Relaxed point defects in NdNaPb2Ti4O12 (Pm)

Each is one defect in a periodic cell, named by the atoms that it adds and removes. Nearby atoms may have rearranged, and its site needn't be the most stable one. Unless it was free, the lattice is the bulk crystal's, which may come from another functional.

Al in place of one Ti atom (AlNa4Nd4O48Pb8Ti15, charge -1), loosely relaxed in r2SCAN:
80
Lattice="-5.545 7.747 5.5761 5.545 7.747 -5.5761 -5.5369 7.747 -5.5873" pbc="T T T"
O -1.08 15.487 -8.51
Ti -1.372 13.592 -8.281
Pb 1.352 11.609 -8.213
O 0.102 13.416 -7.164
O -2.619 13.83 -6.903
O -2.623 17.141 -6.929
O -3.99 11.592 -5.693
O 1.601 11.617 -5.724
O -4.486 15.483 -5.704
O -3.968 19.36 -5.719
Al -4.15 9.647 -5.57
Ti 1.388 9.631 -5.51
Ti -4.15 13.573 -5.52
Ti -4.154 17.385 -5.529
Nd -1.414 7.779 -5.389
Nd 4.232 7.78 -5.385
Pb -1.431 11.585 -5.429
Nd -1.379 15.498 -5.415
O -5.641 9.784 -4.388
O -0.102 9.795 -4.385
O -5.68 13.471 -4.409
O -0.134 13.456 -4.412
O -5.676 17.515 -4.401
O -5.684 21.218 -4.42
O -2.822 6.045 -4.19
O 2.702 6.107 -4.203
O 2.719 9.396 -4.217
O -2.803 9.48 -4.224
O -2.839 13.823 -4.202
O -2.825 17.163 -4.218
O -1.093 7.744 -2.961
O -1.078 15.498 -2.977
O -7.145 11.624 -2.924
O -1.591 11.643 -2.888
O -6.645 15.5 -2.926
O -7.153 19.368 -2.938
Ti -1.379 5.851 -2.693
Na -4.144 7.77 -2.652
Ti -6.881 9.643 -2.736
Ti -1.44 9.626 -2.737
Pb -4.2 11.573 -2.702
Ti -6.91 13.594 -2.698
Ti -1.379 13.608 -2.693
Ti -6.953 17.391 -2.686
Ti -1.352 17.379 -2.677
Pb 1.344 3.855 -2.614
Na 1.396 7.758 -2.616
Pb 1.322 11.59 -2.617
Na -4.149 15.495 -2.621
O 0.101 5.691 -1.567
O -5.456 9.823 -1.551
O 0.063 9.804 -1.562
O -5.435 13.41 -1.59
O 0.106 13.472 -1.562
O -5.481 17.574 -1.559
O -2.618 6.114 -1.33
O -2.646 9.381 -1.332
O -8.15 13.84 -1.317
O -2.609 13.879 -1.322
O -2.634 17.123 -1.344
O -8.224 17.189 -1.319
O -4.52 7.747 -0.136
O -3.941 11.622 -0.123
O -9.962 15.52 -0.064
O -4.541 15.498 -0.144
Pb -1.342 3.826 0.145
Ti -4.158 5.851 0.075
Ti -4.158 9.643 0.069
Pb -6.953 11.619 0.13
Pb -1.373 11.608 0.113
Ti -4.155 13.611 0.065
Ti -9.695 13.663 0.062
Nd -1.367 7.752 0.188
O -5.665 9.79 1.192
O -5.682 13.458 1.161
O -2.847 6.101 1.379
O -2.843 9.397 1.378
O -7.119 11.607 2.684
Na -4.142 7.753 2.972
O -5.45 9.763 4.082

Al in place of one Ti atom (AlNa4Nd4O48Pb8Ti15, charge +1), loosely relaxed in r2SCAN:
80
Lattice="-5.545 7.747 5.5761 5.545 7.747 -5.5761 -5.5369 7.747 -5.5873" pbc="T T T"
O -1.092 15.5 -8.531
Ti -1.356 13.617 -8.285
Pb 1.37 11.635 -8.24
Ti -1.361 17.376 -8.217
O 0.095 13.434 -7.126
O -2.622 13.851 -6.927
O -2.589 17.13 -6.875
O -2.561 9.414 -6.719
Al -4.178 9.643 -5.899
O -3.997 11.624 -5.805
O 1.611 11.62 -5.732
O -3.973 19.316 -5.726
O -4.432 15.488 -5.623
Ti 1.406 9.658 -5.503
Pb -1.394 11.638 -5.501
Ti -4.135 13.555 -5.529
Ti -4.132 17.378 -5.456
Nd 4.146 7.727 -5.418
Nd -1.364 15.483 -5.385
O -5.483 9.745 -4.372
O -0.163 9.746 -4.436
O -0.106 13.444 -4.383
O -5.653 13.47 -4.379
O -5.688 17.504 -4.384
O -5.653 21.232 -4.405
O -2.797 6.031 -4.315
O 2.754 6.039 -4.198
O 2.842 9.496 -4.24
O -2.798 13.767 -4.227
O -2.806 17.177 -4.165
O -3.999 9.519 -4.054
O -1.348 7.829 -3.149
O -1.652 11.517 -2.971
O -7.072 11.615 -2.906
O -6.686 15.504 -2.904
O -1.1 15.468 -2.921
O -7.121 19.354 -2.884
Pb 1.302 4.003 -2.707
Ti -1.418 5.909 -2.735
Pb -4.151 11.601 -2.675
Ti -6.901 13.577 -2.721
Ti -1.382 13.584 -2.723
Ti -6.932 17.405 -2.67
Ti -1.371 17.401 -2.705
Na -4.14 7.725 -2.559
Na 1.459 7.719 -2.57
Ti -1.256 9.652 -2.616
Pb 1.43 11.67 -2.596
Na -4.11 15.499 -2.637
O 0.045 5.854 -1.575
O 0.176 9.691 -1.567
O -5.419 9.792 -1.559
O 0.05 13.338 -1.573
O -5.429 17.519 -1.561
O -5.531 13.564 -1.454
O -2.65 6.11 -1.359
O -8.237 13.783 -1.429
O -2.554 9.401 -1.277
O -2.637 13.798 -1.345
O -2.598 17.172 -1.34
O -10.086 15.501 -0.281
O -4.484 7.742 -0.087
O -3.959 11.625 -0.106
O -4.359 15.508 -0.079
Ti -9.715 13.701 0.005
Nd -6.77 15.391 0.018
Pb -1.418 3.92 0.111
Ti -4.154 5.859 0.055
Ti -4.142 9.639 0.092
Ti -4.11 13.569 0.062
Nd -1.337 7.746 0.226
Pb -6.967 11.644 0.151
Pb -1.354 11.636 0.156
O -5.69 9.771 1.159
O -5.615 13.491 1.221
O -2.792 6.031 1.334
O -2.862 9.424 1.445
O -7.124 11.66 2.677
Na -4.157 7.676 2.85
O -5.406 9.83 3.952

Al in place of one Ti atom (AlNa4Nd4O48Pb8Ti15, charge +3), loosely relaxed in r2SCAN:
80
Lattice="-5.545 7.747 5.5761 5.545 7.747 -5.5761 -5.5369 7.747 -5.5873" pbc="T T T"
O -1.051 15.487 -8.567
Ti -1.33 13.571 -8.276
Pb 1.342 11.61 -8.224
Ti -1.401 17.333 -8.23
O 0.088 9.864 -7.056
O 0.101 13.398 -7.09
O -2.633 13.87 -6.933
O -2.595 17.116 -6.857
O -3.934 11.601 -5.816
Al -4.136 9.704 -5.701
O 1.968 11.646 -5.656
O -3.625 19.367 -5.659
O -4.429 7.832 -5.602
Ti -4.111 13.491 -5.649
O -4.519 15.449 -5.613
Ti 1.372 9.524 -5.481
Pb -1.453 11.574 -5.459
Ti -4.188 17.273 -5.481
Nd 4.193 7.731 -5.393
Nd -1.447 7.782 -5.409
Nd -1.422 15.478 -5.396
O -5.752 9.944 -4.622
O -5.868 13.274 -4.634
O -0.108 13.412 -4.361
O -5.651 17.583 -4.353
O -5.641 21.181 -4.381
O 2.658 6.041 -4.25
O -0.049 9.865 -4.331
O 2.724 9.38 -4.173
O -2.8 9.541 -4.248
O -2.88 13.76 -4.243
O -2.856 17.148 -4.156
O -2.846 6.085 -4.142
O -1.056 7.768 -3.012
O -7.208 11.61 -2.956
O -6.611 15.512 -2.975
O -1.052 15.501 -3.006
O -7.133 19.378 -2.875
Pb 1.36 3.873 -2.765
Ti -1.426 9.653 -2.755
Pb -4.18 11.576 -2.843
O -1.582 11.651 -2.824
Na 1.398 7.718 -2.657
Na -4.154 7.791 -2.675
Ti -6.925 13.633 -2.671
Ti -1.339 13.577 -2.702
Na -4.135 15.445 -2.695
Ti -6.918 17.412 -2.679
Ti -1.408 5.915 -2.649
Pb 1.307 11.581 -2.637
Ti -1.365 17.344 -2.646
O 0.152 5.718 -1.697
O -5.408 9.815 -1.683
O -5.367 13.436 -1.74
O 0.059 9.849 -1.473
O 0.108 13.447 -1.494
O -2.662 9.354 -1.355
O -2.579 6.165 -1.263
O -8.089 13.829 -1.253
O -2.622 13.917 -1.35
O -2.561 17.139 -1.257
O -8.197 17.163 -1.347
O -3.903 11.627 -0.247
O -4.563 7.798 -0.058
Ti -4.12 9.701 -0.059
Ti -4.095 13.545 -0.078
O -4.559 15.467 -0.068
Ti -4.163 5.969 0.127
Pb -1.382 11.611 0.094
Ti -9.706 13.755 0.088
Nd -1.39 7.773 0.191
Pb -1.516 3.792 0.416
Pb -7.13 11.655 0.459
O -5.831 13.277 0.943
O -5.845 9.994 0.975
O -2.888 9.477 1.34
O -2.887 6.169 1.448
O -7.193 11.63 2.685
Na -4.126 7.792 2.923
O -5.38 9.779 3.938

Al in place of one Ti atom (AlNa4Nd4O48Pb8Ti15, atomic moments summing to 0.9 μB), loosely relaxed in r2SCAN:
80
Lattice="-5.545 7.747 5.5761 5.545 7.747 -5.5761 -5.5369 7.747 -5.5873" pbc="T T T"
O -1.042 15.496 -8.517
Ti -1.346 13.578 -8.275
Ti -1.396 17.363 -8.274
Pb 1.397 11.607 -8.215
O 0.077 9.872 -7.105
O 0.117 13.379 -7.146
O -2.608 13.851 -6.893
O -2.644 17.128 -6.915
O -3.973 11.598 -5.734
O 1.774 11.622 -5.682
O -3.993 19.361 -5.712
O -4.416 7.784 -5.596
Al -4.138 9.66 -5.611
Ti -4.133 13.559 -5.562
O -4.485 15.475 -5.642
Ti 1.388 9.575 -5.5
Ti -4.171 17.388 -5.5
Nd -1.444 7.765 -5.379
Nd 4.227 7.753 -5.398
Pb -1.449 11.574 -5.431
Nd -1.401 15.5 -5.386
O -5.691 9.846 -4.47
O -5.768 13.402 -4.488
O -0.084 9.803 -4.374
O -0.13 13.451 -4.409
O -5.677 17.534 -4.367
O -5.689 21.209 -4.397
O -2.833 6.023 -4.172
O 2.691 6.11 -4.201
O 2.711 9.344 -4.199
O -2.814 9.514 -4.232
O -2.869 13.79 -4.196
O -2.825 17.194 -4.204
O -1.117 7.752 -2.972
O -7.202 11.618 -2.979
O -1.102 15.494 -2.979
O -1.569 11.644 -2.869
O -6.61 15.499 -2.924
O -7.169 19.375 -2.916
Pb 1.34 3.852 -2.65
Ti -1.365 5.849 -2.685
Na -4.133 7.761 -2.657
Ti -1.451 9.625 -2.73
Pb -4.198 11.574 -2.707
Ti -6.934 13.611 -2.689
Ti -1.392 13.604 -2.686
Ti -6.932 17.399 -2.677
Na 1.379 7.747 -2.613
Pb 1.276 11.593 -2.609
Na -4.128 15.486 -2.636
O 0.138 5.72 -1.604
O -5.481 9.848 -1.57
O -5.449 13.384 -1.616
O 0.035 9.777 -1.524
O 0.085 13.498 -1.537
O -2.581 6.109 -1.295
O -2.671 9.386 -1.342
O -8.159 13.842 -1.304
O -2.627 13.874 -1.321
O -2.608 17.127 -1.318
O -8.209 17.173 -1.322
O -4.537 7.754 -0.159
O -4.558 15.491 -0.165
O -3.946 11.622 -0.127
Ti -4.156 5.906 0.093
Ti -4.159 9.656 0.066
Pb -6.961 11.626 0.136
Pb -1.37 11.613 0.117
Ti -4.154 13.592 0.065
Ti -9.701 13.663 0.077
Nd -1.359 7.761 0.18
Pb -1.409 3.824 0.252
O -5.691 13.46 1.148
O -5.669 9.79 1.183
O -2.877 6.158 1.412
O -2.841 9.4 1.368
O -7.098 11.612 2.721
Ti -6.881 9.632 2.911
Na -4.148 7.744 2.966
O -5.419 9.748 4.056

Al in place of one Ti atom (AlNa4Nd4O48Pb8Ti15, charge +2, atomic moments summing to 0.9 μB), loosely relaxed in r2SCAN:
80
Lattice="-5.545 7.747 5.5761 5.545 7.747 -5.5761 -5.5369 7.747 -5.5873" pbc="T T T"
O -1.067 15.507 -8.503
Pb 1.373 11.65 -8.252
Ti -1.353 13.62 -8.282
Ti -1.386 17.383 -8.237
O 0.09 13.413 -7.118
O -2.617 13.849 -6.925
O -2.576 17.145 -6.862
O -2.539 9.431 -6.714
Al -4.163 9.674 -5.944
O -4.011 11.62 -5.872
O 1.606 11.613 -5.709
O -3.995 19.321 -5.733
O -4.407 15.483 -5.605
Ti 1.4 9.666 -5.504
Pb -1.399 11.644 -5.514
Ti -4.135 13.542 -5.538
Ti -4.131 17.375 -5.451
Nd 4.18 7.735 -5.429
Nd -1.39 15.478 -5.383
O -0.173 9.744 -4.432
O -5.56 9.752 -4.393
O -5.662 13.445 -4.411
O -0.108 13.437 -4.376
O -5.693 17.492 -4.379
O -5.656 21.244 -4.407
O -2.806 5.995 -4.293
O 2.745 6.079 -4.194
O 2.807 9.44 -4.231
O -2.814 13.72 -4.217
O -2.813 17.195 -4.154
O -4.115 9.664 -4.058
O -1.387 7.827 -3.17
O -7.114 11.601 -2.953
O -1.722 11.506 -2.94
O -6.655 15.483 -2.873
O -1.125 15.467 -2.94
O -7.132 19.355 -2.901
Ti -6.899 13.57 -2.754
Pb 1.297 4.002 -2.733
Ti -1.425 5.907 -2.739
Ti -1.373 13.615 -2.724
Na -4.109 15.507 -2.651
Ti -6.912 17.411 -2.678
Ti -1.381 17.418 -2.711
Na -4.14 7.74 -2.567
Na 1.475 7.724 -2.576
Ti -1.249 9.631 -2.612
Pb 1.429 11.674 -2.598
Pb -4.119 11.617 -2.52
O 0.054 5.884 -1.606
O 0.179 9.657 -1.563
O -5.398 9.869 -1.599
O -5.433 13.425 -1.563
O 0.074 13.389 -1.577
O -5.422 17.548 -1.567
O -2.647 6.095 -1.353
O -8.18 13.751 -1.402
O -2.561 9.382 -1.285
O -2.613 13.803 -1.33
O -2.59 17.175 -1.329
O -10.004 15.532 -0.211
O -4.511 7.741 -0.119
O -3.909 11.617 -0.139
O -4.412 15.496 -0.145
Ti -9.705 13.697 0.021
Nd -6.802 15.404 0.015
Pb -1.418 3.926 0.082
Ti -4.16 5.853 0.057
Ti -4.135 9.609 0.11
Pb -6.971 11.64 0.133
Ti -4.101 13.61 0.066
Nd -1.321 7.738 0.224
Pb -1.338 11.636 0.157
O -5.696 9.766 1.134
O -5.632 13.492 1.169
O -2.804 6.054 1.345
O -2.862 9.388 1.451
O -7.104 11.654 2.684
Na -4.158 7.681 2.855
O -5.395 9.792 3.921
